Relaxed structures from a DFT study of the Si vacancy at the C core of the Frank partial of vacancy type in SiC (P63mc)

They can include metastable forms and reference structures, such as a clean host or a free molecule. Learned potentials proposed many of the starting structures, and made any amorphous part.

The defect in the dipole's cell (C360Si359, charge +2), relaxed in r2SCAN:
719
Lattice="15.9459 -19.0004 0.0069 16.0182 19.0004 0.1043 0 0 12.3107" pbc="T T T"
Si 19.473 -8.434 0.045
Si 10.654 -5.603 0.035
Si 7.122 5.754 0.045
C 14.191 -6.483 0.052
C 19.479 -6.546 0.068
Si 15.979 -5.928 0.067
Si 21.234 -5.864 0.07
C 16.02 -4.055 0.102
C 21.249 -3.998 0.09
C 10.686 -3.738 0.096
Si 17.788 -3.437 0.105
Si 12.505 -3.308 0.109
C 17.857 -1.563 0.143
Si 21.354 -0.914 0.145
C 10.806 1.023 0.135
C 14.302 3.42 0.138
C 19.495 3.42 0.145
Si 10.82 3.838 0.105
Si 21.253 3.986 0.14
Si 16.047 4.065 0.136
C 10.704 5.651 0.078
C 21.279 5.846 0.102
C 16.017 5.935 0.109
Si 12.486 6.408 0.093
Si 17.78 6.572 0.107
C 7.132 7.656 0.053
C 12.476 8.273 0.08
C 17.772 8.462 0.086
Si 10.666 8.699 0.07
Si 15.998 9.084 0.083
C 12.552 -1.447 0.184
Si 16.119 -0.931 0.151
Si 10.787 -0.792 0.215
C 16.118 0.935 0.181
Si 14.392 1.564 0.188
Si 19.54 1.551 0.211
C 21.274 0.915 0.296
Si 6.296 0.232 1.336
C 25.262 0.458 1.345
C 4.471 -0.377 1.436
Si 0.79 0.322 1.446
C 16.793 -16.756 1.481
C 18.626 -14.204 1.523
C 13.238 -14.04 1.505
Si 15.035 -13.489 1.517
Si 20.41 -13.52 1.543
C 15.046 -11.571 1.544
C 9.734 -11.104 1.522
Si 13.289 -10.826 1.539
C 7.943 -8.399 1.51
Si 11.516 -8.158 1.546
C 6.149 -5.702 1.493
Si 7.954 -5.271 1.483
C 7.966 -3.367 1.454
C 2.616 -2.914 1.464
Si 4.436 -2.34 1.456
Si 24.225 -1.103 1.536
C 30.898 -0.307 1.548
Si 27.189 0.53 1.482
C 6.385 2.254 1.482
Si 2.67 2.876 1.482
C 20.406 -11.594 1.566
Si 18.609 -10.997 1.559
C 18.6 -9.098 1.578
C 13.267 -8.932 1.557
C 23.927 -8.744 1.592
Si 16.83 -8.457 1.576
Si 22.119 -8.304 1.59
C 16.841 -6.566 1.601
C 22.117 -6.437 1.605
C 11.517 -6.274 1.569
Si 18.609 -5.937 1.61
Si 13.333 -5.826 1.589
Si 23.864 -5.707 1.595
C 18.64 -4.063 1.636
C 13.377 -3.965 1.628
C 23.842 -3.889 1.594
Si 15.166 -3.411 1.64
Si 20.392 -3.404 1.636
Si 9.779 -3.06 1.626
Si 25.495 -2.973 1.589
C 29.11 -2.931 1.568
C 27.37 2.518 1.565
Si 29.191 3.025 1.581
Si 8.097 3.239 1.573
Si 23.881 3.796 1.575
C 8.062 5.165 1.563
C 23.937 5.642 1.589
C 13.375 5.851 1.64
C 18.645 5.93 1.65
Si 25.758 5.997 1.604
Si 9.788 6.112 1.619
Si 15.136 6.545 1.644
Si 20.42 6.503 1.639
C 9.802 7.988 1.608
Si 7.986 8.382 1.589
C 15.127 8.428 1.625
C 20.42 8.385 1.622
Si 23.996 8.711 1.613
Si 13.337 8.956 1.62
Si 18.658 9.07 1.623
C 13.322 10.85 1.601
C 18.639 10.967 1.608
Si 11.513 11.308 1.594
Si 22.195 11.391 1.61
Si 16.857 11.63 1.603
C 11.496 13.22 1.585
C 16.835 13.552 1.587
Si 13.217 14.093 1.58
Si 18.628 14.157 1.587
Si 14.971 16.754 1.562
C 15.229 -1.54 1.675
C 20.482 -1.543 1.676
Si 13.495 -0.9 1.697
Si 18.723 -0.936 1.683
C 13.473 0.943 1.692
C 18.69 0.928 1.739
Si 11.722 1.54 1.728
Si 16.958 1.566 1.713
C 11.669 3.349 1.664
C 16.899 3.441 1.678
C 22.096 3.356 1.683
Si 13.425 4.005 1.668
Si 18.648 4.056 1.679
C 9.774 -1.179 1.852
Si 22.17 1.511 1.873
C 8.625 -0.353 2.393
C 7.253 -0.694 2.759
Si 24.482 1.273 2.83
C 14.047 -16.693 3.012
Si 15.878 -16.098 3.024
Si 12.386 -13.301 3.048
Si 8.847 -7.869 3.05
C 8.829 -5.967 3.036
Si 5.287 -4.995 3.027
C 5.302 -3.061 3.004
Si 7.116 -2.633 2.962
C 1.711 -0.331 2.985
C 28.064 -0.27 3.045
Si 3.54 0.299 2.971
C 3.6 2.231 3.013
Si 5.415 2.91 3.03
C 15.92 -14.174 3.052
Si 17.716 -13.556 3.065
C 17.721 -11.639 3.092
C 12.387 -11.386 3.073
Si 15.944 -10.969 3.088
Si 21.271 -10.891 3.11
Si 10.64 -10.577 3.065
C 15.936 -9.073 3.108
C 21.257 -9.003 3.123
C 10.601 -8.684 3.078
Si 14.178 -8.364 3.101
Si 19.476 -8.437 3.122
Si 24.799 -8.035 3.132
C 14.19 -6.481 3.125
C 19.481 -6.549 3.144
C 24.8 -6.166 3.133
Si 15.979 -5.927 3.141
Si 21.235 -5.865 3.147
Si 10.655 -5.586 3.105
Si 26.52 -5.262 3.13
Si 22.988 -3.315 3.131
C 26.492 -3.333 3.126
Si 28.158 -2.33 3.102
C 23.151 -1.419 3.106
Si 29.962 0.356 3.083
C 24.702 3.09 3.093
Si 26.548 3.321 3.114
C 5.398 4.861 3.07
C 26.606 5.244 3.139
Si 7.135 5.724 3.106
Si 23.079 6.322 3.14
C 7.139 7.635 3.115
Si 10.665 8.693 3.148
C 10.665 10.569 3.133
C 15.975 10.982 3.145
Si 14.176 11.558 3.138
Si 19.53 11.568 3.146
C 14.146 13.497 3.122
C 19.51 13.483 3.131
Si 15.925 14.186 3.123
C 15.9 16.115 3.106
Si 17.718 16.742 3.105
C 16.018 -4.053 3.172
C 21.249 -3.999 3.166
C 10.694 -3.706 3.156
Si 17.786 -3.436 3.178
Si 12.536 -3.337 3.178
C 17.85 -1.561 3.212
C 12.652 -1.504 3.244
Si 16.108 -0.932 3.216
Si 21.355 -0.914 3.22
C 16.089 0.934 3.234
Si 14.349 1.557 3.236
C 8.994 2.874 3.163
C 14.288 3.415 3.209
C 19.496 3.42 3.221
Si 10.74 3.777 3.205
Si 21.254 3.986 3.217
Si 16.037 4.06 3.21
C 10.695 5.621 3.167
C 21.279 5.846 3.18
C 16.012 5.932 3.186
Si 12.469 6.392 3.177
Si 17.776 6.57 3.184
C 23.079 8.197 3.15
C 12.473 8.264 3.159
C 17.77 8.461 3.165
Si 21.322 8.943 3.159
Si 15.997 9.081 3.162
C 21.3 10.833 3.152
Si 10.957 -0.863 3.335
C 10.999 0.923 3.314
Si 19.541 1.551 3.285
C 21.275 0.915 3.372
Si 9.205 1.065 3.48
Si 6.298 0.227 4.384
C 25.26 0.458 4.423
C 7.992 -3.351 4.524
C 2.619 -2.911 4.543
Si 4.439 -2.334 4.532
C 4.482 -0.372 4.479
Si 0.784 0.322 4.527
C 16.791 -16.755 4.559
C 18.627 -14.202 4.6
C 13.238 -14.039 4.582
Si 15.035 -13.489 4.595
Si 20.412 -13.518 4.619
C 15.046 -11.57 4.621
C 20.408 -11.592 4.642
C 9.733 -11.105 4.6
Si 18.61 -10.996 4.636
Si 13.288 -10.824 4.616
C 13.267 -8.929 4.633
C 7.945 -8.396 4.589
Si 11.514 -8.153 4.622
C 11.515 -6.264 4.642
C 6.16 -5.693 4.57
Si 7.967 -5.259 4.564
C 29.109 -2.931 4.647
Si 24.224 -1.103 4.613
C 30.895 -0.307 4.629
Si 27.188 0.53 4.56
C 6.357 2.272 4.561
C 27.37 2.518 4.643
Si 2.669 2.879 4.56
Si 14.969 16.754 4.642
C 18.6 -9.097 4.655
C 23.925 -8.747 4.666
Si 16.83 -8.456 4.652
Si 22.118 -8.304 4.667
C 16.841 -6.565 4.676
C 22.116 -6.437 4.683
Si 18.608 -5.937 4.685
Si 13.337 -5.832 4.669
Si 23.864 -5.707 4.673
C 18.64 -4.063 4.71
C 13.387 -3.977 4.71
C 23.841 -3.889 4.671
Si 15.176 -3.417 4.718
Si 20.392 -3.404 4.712
Si 9.81 -3.026 4.708
Si 25.494 -2.973 4.667
C 20.482 -1.544 4.75
Si 29.191 3.025 4.659
Si 8.037 3.317 4.691
C 11.679 3.33 4.744
C 16.896 3.439 4.749
Si 23.881 3.795 4.653
Si 13.418 4.002 4.745
C 8.038 5.216 4.67
C 23.936 5.642 4.667
C 13.376 5.849 4.719
C 18.644 5.929 4.726
Si 25.758 5.997 4.682
Si 9.784 6.114 4.702
Si 15.134 6.544 4.721
Si 20.42 6.502 4.717
C 9.802 7.989 4.687
Si 7.986 8.377 4.662
C 15.127 8.427 4.704
C 20.419 8.384 4.701
Si 23.996 8.712 4.691
Si 13.336 8.953 4.697
Si 18.658 9.071 4.702
C 13.321 10.848 4.679
C 18.639 10.968 4.689
Si 11.513 11.307 4.671
Si 22.2 11.396 4.689
Si 16.857 11.631 4.682
C 11.496 13.219 4.662
C 16.837 13.553 4.666
Si 13.216 14.092 4.658
Si 18.63 14.16 4.666
C 15.257 -1.55 4.757
Si 13.534 -0.912 4.785
Si 18.723 -0.937 4.754
C 13.546 0.931 4.793
C 18.686 0.927 4.805
Si 11.815 1.519 4.837
Si 16.951 1.563 4.775
C 22.096 3.356 4.76
Si 18.646 4.054 4.753
C 9.946 -1.184 4.907
Si 22.168 1.511 4.951
C 8.774 -0.11 5.189
C 7.341 -0.583 5.708
Si 24.481 1.272 5.909
Si 7.18 -2.541 6.017
Si 3.56 0.303 6.041
C 14.047 -16.692 6.09
Si 15.878 -16.098 6.102
C 15.92 -14.174 6.13
Si 17.717 -13.555 6.142
Si 12.386 -13.3 6.125
Si 10.64 -10.577 6.141
Si 8.849 -7.863 6.129
C 8.833 -5.959 6.117
Si 5.31 -4.964 6.102
C 5.346 -3.012 6.074
C 1.723 -0.327 6.059
C 28.063 -0.27 6.123
C 3.596 2.234 6.093
Si 5.405 2.912 6.114
C 17.722 -11.638 6.169
C 12.388 -11.385 6.151
Si 15.945 -10.969 6.165
Si 21.266 -10.88 6.189
C 15.937 -9.073 6.185
C 21.252 -8.995 6.201
C 10.601 -8.684 6.153
Si 14.18 -8.367 6.179
Si 19.472 -8.433 6.2
Si 24.799 -8.034 6.208
C 14.194 -6.487 6.203
C 19.477 -6.545 6.222
C 24.799 -6.166 6.21
Si 15.981 -5.93 6.219
Si 21.233 -5.864 6.224
Si 10.66 -5.579 6.185
Si 26.52 -5.261 6.208
C 21.247 -3.998 6.243
C 10.704 -3.705 6.237
Si 22.987 -3.314 6.209
C 26.492 -3.333 6.203
Si 28.158 -2.33 6.18
C 23.149 -1.419 6.183
Si 29.962 0.356 6.162
C 9.002 2.881 6.243
C 24.701 3.09 6.171
Si 26.547 3.322 6.192
C 5.393 4.869 6.15
C 26.606 5.244 6.216
C 10.697 5.621 6.246
Si 7.12 5.76 6.196
Si 23.078 6.323 6.217
C 7.131 7.66 6.198
C 23.079 8.198 6.228
C 12.473 8.265 6.238
C 17.771 8.462 6.244
Si 10.666 8.696 6.225
Si 21.323 8.947 6.237
Si 15.998 9.083 6.239
C 10.665 10.572 6.21
C 21.303 10.838 6.23
C 15.976 10.984 6.223
Si 14.177 11.56 6.215
Si 19.538 11.578 6.223
C 14.147 13.498 6.2
C 19.527 13.501 6.207
Si 15.927 14.188 6.201
C 15.903 16.118 6.184
Si 17.724 16.746 6.183
C 16.026 -4.058 6.25
Si 17.792 -3.438 6.256
Si 12.547 -3.336 6.258
C 17.868 -1.565 6.29
C 12.684 -1.506 6.333
Si 16.134 -0.935 6.295
Si 21.351 -0.915 6.297
C 16.128 0.931 6.315
Si 14.405 1.558 6.315
C 14.301 3.417 6.283
C 19.494 3.419 6.297
Si 10.747 3.772 6.275
Si 21.252 3.985 6.294
Si 16.043 4.062 6.285
C 21.279 5.846 6.258
C 16.017 5.933 6.263
Si 12.47 6.392 6.254
Si 17.779 6.571 6.262
Si 10.98 -0.859 6.404
C 11.051 0.931 6.413
C 21.27 0.914 6.447
Si 19.535 1.549 6.36
Si 9.243 1.061 6.595
C 4.513 -0.356 7.545
Si 6.354 0.262 7.467
C 25.261 0.458 7.501
C 16.792 -16.754 7.638
C 6.166 -5.679 7.646
Si 7.97 -5.235 7.64
C 8 -3.316 7.6
C 2.634 -2.902 7.618
Si 4.461 -2.313 7.605
Si 0.793 0.324 7.604
Si 27.188 0.53 7.638
C 6.369 2.295 7.643
Si 2.668 2.879 7.639
C 18.625 -14.202 7.679
C 13.238 -14.039 7.66
Si 15.036 -13.489 7.673
Si 20.408 -13.514 7.697
C 15.047 -11.571 7.699
C 20.406 -11.588 7.721
C 9.734 -11.103 7.677
Si 18.609 -10.994 7.714
Si 13.29 -10.825 7.694
C 18.598 -9.095 7.733
C 13.269 -8.932 7.712
C 23.924 -8.739 7.745
Si 16.829 -8.456 7.731
C 7.945 -8.393 7.665
Si 22.116 -8.3 7.745
Si 11.517 -8.16 7.696
C 11.523 -6.279 7.712
Si 13.34 -5.836 7.746
C 23.84 -3.888 7.749
Si 25.494 -2.973 7.744
C 29.111 -2.93 7.724
Si 24.223 -1.102 7.691
C 30.9 -0.305 7.706
C 27.37 2.518 7.721
Si 29.191 3.025 7.737
Si 23.88 3.795 7.73
C 8.034 5.242 7.746
C 23.936 5.642 7.744
Si 7.984 8.389 7.741
Si 11.513 11.31 7.748
C 11.496 13.221 7.74
C 16.843 13.558 7.742
Si 13.217 14.094 7.735
Si 18.639 14.17 7.742
Si 14.972 16.756 7.719
C 16.839 -6.565 7.757
C 22.114 -6.434 7.76
Si 18.606 -5.935 7.765
Si 23.863 -5.707 7.75
C 18.639 -4.062 7.792
C 13.398 -3.984 7.786
Si 15.184 -3.42 7.796
Si 20.392 -3.404 7.792
Si 9.817 -3.01 7.785
C 15.288 -1.554 7.835
C 20.482 -1.544 7.832
Si 13.575 -0.911 7.85
Si 18.725 -0.939 7.839
Si 8.056 3.343 7.753
C 11.702 3.346 7.819
C 16.9 3.438 7.828
C 22.094 3.355 7.837
Si 13.435 4.011 7.818
Si 18.649 4.054 7.831
C 13.385 5.856 7.796
C 18.646 5.929 7.804
Si 25.758 5.998 7.759
Si 9.785 6.124 7.773
Si 15.14 6.548 7.797
Si 20.421 6.504 7.794
C 9.801 7.998 7.764
C 15.129 8.43 7.781
C 20.42 8.386 7.778
Si 23.996 8.714 7.768
Si 13.338 8.956 7.772
Si 18.66 9.075 7.778
C 13.322 10.851 7.756
C 18.643 10.974 7.765
Si 22.203 11.406 7.765
Si 16.86 11.635 7.758
C 13.605 0.934 7.863
C 18.693 0.925 7.891
Si 11.89 1.539 7.885
Si 16.962 1.562 7.862
C 9.938 -1.156 7.98
Si 22.165 1.51 8.027
C 8.791 -0.037 8.375
C 7.325 -0.533 8.862
Si 24.48 1.272 8.986
Si 7.188 -2.511 9.103
C 1.736 -0.325 9.136
Si 3.583 0.307 9.114
C 14.048 -16.692 9.168
Si 15.878 -16.098 9.18
C 15.92 -14.174 9.208
Si 17.717 -13.556 9.221
Si 12.386 -13.3 9.203
C 17.722 -11.638 9.248
C 12.387 -11.386 9.229
Si 15.944 -10.969 9.243
Si 10.64 -10.575 9.22
C 10.602 -8.681 9.231
Si 8.846 -7.861 9.205
C 8.831 -5.956 9.192
Si 10.666 -5.603 9.246
Si 5.314 -4.954 9.178
C 5.356 -3.003 9.153
C 28.065 -0.269 9.201
Si 29.965 0.357 9.239
C 3.602 2.237 9.171
Si 5.41 2.917 9.185
C 24.7 3.09 9.248
C 5.393 4.875 9.229
Si 21.263 -10.876 9.268
C 15.936 -9.072 9.264
C 21.25 -8.992 9.279
Si 14.178 -8.365 9.26
Si 19.471 -8.431 9.278
Si 24.798 -8.031 9.287
C 14.19 -6.482 9.288
C 19.477 -6.544 9.301
C 24.798 -6.164 9.288
Si 15.978 -5.929 9.301
Si 21.233 -5.863 9.303
Si 26.52 -5.26 9.285
C 16.02 -4.056 9.337
C 21.248 -3.998 9.322
C 10.72 -3.75 9.282
Si 17.789 -3.438 9.339
Si 12.553 -3.34 9.326
Si 22.988 -3.315 9.287
C 26.492 -3.332 9.281
Si 28.158 -2.329 9.257
C 23.15 -1.419 9.262
C 9.036 2.956 9.3
Si 26.547 3.322 9.269
Si 10.772 3.808 9.34
C 26.605 5.244 9.294
C 10.711 5.644 9.32
Si 7.114 5.777 9.268
C 21.279 5.846 9.335
C 16.02 5.935 9.34
Si 23.078 6.323 9.294
Si 12.48 6.405 9.328
Si 17.781 6.573 9.338
C 7.128 7.672 9.278
C 23.079 8.198 9.304
C 12.476 8.273 9.315
C 17.773 8.464 9.32
Si 10.667 8.702 9.3
Si 21.324 8.949 9.313
Si 15.999 9.086 9.315
C 10.665 10.575 9.288
C 21.305 10.842 9.305
C 15.977 10.986 9.299
Si 14.178 11.562 9.292
Si 19.54 11.582 9.301
C 14.149 13.5 9.276
C 19.531 13.505 9.285
Si 15.93 14.19 9.277
C 15.908 16.12 9.26
Si 17.731 16.749 9.258
C 17.863 -1.565 9.378
C 12.718 -1.51 9.384
Si 16.125 -0.937 9.387
Si 21.353 -0.915 9.377
Si 11.029 -0.847 9.417
C 11.163 0.944 9.435
C 16.131 0.929 9.409
Si 19.538 1.549 9.443
Si 14.412 1.56 9.4
C 14.31 3.418 9.363
C 19.494 3.419 9.377
Si 21.253 3.985 9.372
Si 16.051 4.064 9.364
C 21.272 0.914 9.527
Si 9.416 1.207 9.721
C 4.527 -0.36 10.632
Si 6.412 0.258 10.558
C 25.261 0.458 10.578
C 16.795 -16.755 10.715
C 13.238 -14.039 10.738
C 7.944 -8.397 10.741
C 6.165 -5.679 10.724
Si 7.968 -5.238 10.719
C 8.006 -3.301 10.688
C 2.633 -2.903 10.695
Si 4.46 -2.318 10.683
Si 0.798 0.324 10.679
Si 27.188 0.53 10.715
C 6.383 2.305 10.713
Si 2.672 2.877 10.716
C 18.627 -14.203 10.757
Si 15.035 -13.489 10.75
Si 20.41 -13.517 10.777
C 15.046 -11.571 10.777
C 20.407 -11.589 10.801
C 9.734 -11.103 10.755
Si 18.609 -10.995 10.793
Si 13.289 -10.825 10.772
C 18.598 -9.096 10.811
C 13.267 -8.931 10.791
C 23.924 -8.739 10.825
Si 16.829 -8.456 10.81
Si 22.116 -8.3 10.823
Si 11.516 -8.156 10.777
C 16.84 -6.565 10.836
C 22.115 -6.434 10.838
C 11.515 -6.271 10.799
Si 18.607 -5.936 10.844
Si 13.332 -5.825 10.832
Si 23.863 -5.706 10.828
C 23.841 -3.888 10.827
Si 9.86 -3.105 10.826
Si 25.495 -2.973 10.822
C 29.112 -2.93 10.801
Si 24.224 -1.102 10.769
C 30.903 -0.305 10.783
C 27.37 2.519 10.799
Si 29.191 3.025 10.814
Si 8.029 3.387 10.778
Si 23.881 3.796 10.808
C 8.03 5.262 10.819
C 23.936 5.642 10.821
Si 25.758 5.998 10.837
Si 9.785 6.136 10.842
C 9.8 8.004 10.84
Si 7.982 8.389 10.823
Si 23.996 8.712 10.845
Si 13.34 8.96 10.849
C 13.323 10.853 10.833
C 18.642 10.973 10.84
Si 11.513 11.31 10.826
Si 22.203 11.403 10.842
Si 16.86 11.635 10.836
C 11.496 13.222 10.817
C 16.842 13.557 10.819
Si 13.218 14.094 10.812
Si 18.638 14.168 10.819
Si 14.973 16.756 10.795
C 18.64 -4.063 10.872
C 13.376 -3.963 10.882
Si 15.171 -3.416 10.882
Si 20.392 -3.404 10.87
C 15.249 -1.55 10.931
C 20.483 -1.544 10.911
C 10.14 -1.337 10.939
Si 13.52 -0.917 10.95
Si 18.725 -0.937 10.92
Si 11.911 1.543 10.93
C 11.724 3.35 10.896
C 16.899 3.441 10.911
C 22.095 3.356 10.916
Si 13.454 4.019 10.896
Si 18.649 4.055 10.911
C 13.39 5.861 10.872
C 18.646 5.93 10.882
Si 20.421 6.503 10.872
Si 15.145 6.551 10.874
C 15.131 8.432 10.857
C 20.42 8.386 10.854
Si 18.66 9.074 10.855
C 13.598 0.926 10.971
C 18.692 0.927 10.974
Si 16.961 1.565 10.951
Si 22.168 1.511 11.106
C 9.624 1.579 11.854
C 7.016 -0.602 12.112
Si 24.481 1.272 12.064
C 14.048 -16.693 12.245
C 5.328 -3.035 12.233
Si 7.162 -2.543 12.208
C 1.733 -0.329 12.214
Si 3.578 0.299 12.195
C 3.608 2.231 12.25
Si 15.878 -16.098 12.257
C 15.92 -14.174 12.285
Si 17.716 -13.556 12.298
Si 12.386 -13.3 12.281
C 17.721 -11.638 12.325
C 12.387 -11.386 12.306
Si 15.944 -10.969 12.321
Si 21.266 -10.882 12.348
Si 10.64 -10.577 12.298
C 15.936 -9.073 12.342
C 10.601 -8.683 12.31
Si 14.178 -8.366 12.336
Si 8.844 -7.869 12.281
C 8.825 -5.969 12.269
Si 5.301 -4.976 12.258
Si 28.159 -2.33 12.335
C 23.151 -1.419 12.34
C 28.065 -0.269 12.277
Si 29.964 0.356 12.315
C 9.07 2.827 12.271
Si 5.42 2.907 12.263
C 24.701 3.09 12.326
Si 26.547 3.322 12.347
C 5.397 4.864 12.31
C 15.905 16.118 12.338
Si 17.726 16.744 12.334
C 21.253 -8.997 12.357
Si 24.799 -8.032 12.365
C 24.799 -6.165 12.366
Si 26.521 -5.261 12.363
Si 22.988 -3.315 12.365
C 26.493 -3.333 12.358
C 26.605 5.244 12.372
Si 23.079 6.322 12.372
C 23.079 8.197 12.382
Si 21.323 8.945 12.389
C 10.665 10.573 12.366
C 21.302 10.837 12.38
C 15.976 10.984 12.377
Si 14.177 11.561 12.37
Si 19.535 11.574 12.378
C 14.147 13.499 12.354
C 19.52 13.494 12.363
Si 15.927 14.188 12.354
